Relaxed surfaces of TcAl2 (I4/mmm)

Miller indices refer to the conventional cell with roughly a = 3.2 Å, c = 8.3 Å. A slab's termination, or an adsorbate's site, needn't be the most stable one. Unless it was free, the lattice is the bulk crystal's, which may come from another functional.

A (001) slab (8 Al and 4 Tc atoms, net moment 2.2 μB), relaxed in r2SCAN:
12
Lattice="3.18 0 0 0 3.18 0 0 0 29.8598" pbc="T T F"
Al 0 0 7.375
Tc 1.59 1.59 8.578
Al 0 0 9.96
Al 1.59 1.59 11.46
Tc 0 0 12.792
Al 1.59 1.59 14.138
Al 0 0 15.722
Tc 1.59 1.59 17.068
Al 0 0 18.4
Al 1.59 1.59 19.9
Tc 0 0 21.282
Al 1.59 1.59 22.484
